Relaxed structures: NiBi3 with Au on 4 of 8 Ni sites and Ga on 12 of 24 Bi sites

The cell and atoms relaxed within their starting symmetry. The learned potential PET-MAD chose the sites of any additives.

The crystal (Au4Bi12Ga12Ni4), relaxed in r2SCAN:
{"group": "Cm", "cell": {"a": 19.288, "b": 8.215, "c": 13.558, "beta": 134.16}, "sites": [["Au", "2a", 0.2061, 0, 0.0099], ["Au", "2a", 0.2073, 0.5, 0.0116], ["Au", "4b", 0.0427, 0.2578, 0.075], ["Bi", "2a", 0.019, 0.5, 0.9046], ["Bi", "2a", 0.1616, 0.5, 0.6611], ["Bi", "2a", 0.2773, 0.5, 0.4237], ["Bi", "2a", 0.3194, 0, 0.4631], ["Bi", "2a", 0.4671, 0, 0.3127], ["Bi", "2a", 0.4709, 0.5, 0.3162], ["Bi", "4b", 0.015, 0.205, 0.5893], ["Bi", "4b", 0.2378, 0.2466, 0.1952], ["Bi", "4b", 0.2913, 0.248, 0.6376], ["Ga", "2a", 0.0444, 0, 0.9509], ["Ga", "2a", 0.1109, 0, 0.2238], ["Ga", "2a", 0.1638, 0, 0.6295], ["Ga", "2a", 0.275, 0, 0.8907], ["Ga", "2a", 0.3423, 0.5, 0.0165], ["Ga", "2a", 0.4621, 0, 0.0919], ["Ga", "4b", 0.1014, 0.2747, 0.3172], ["Ga", "4b", 0.1835, 0.2518, 0.8797], ["Ga", "4b", 0.3569, 0.2667, 0.9113], ["Ni", "2a", 0.1652, 0, 0.4465], ["Ni", "2a", 0.1691, 0.5, 0.4761], ["Ni", "4b", 0.0904, 0.2464, 0.4801]]}
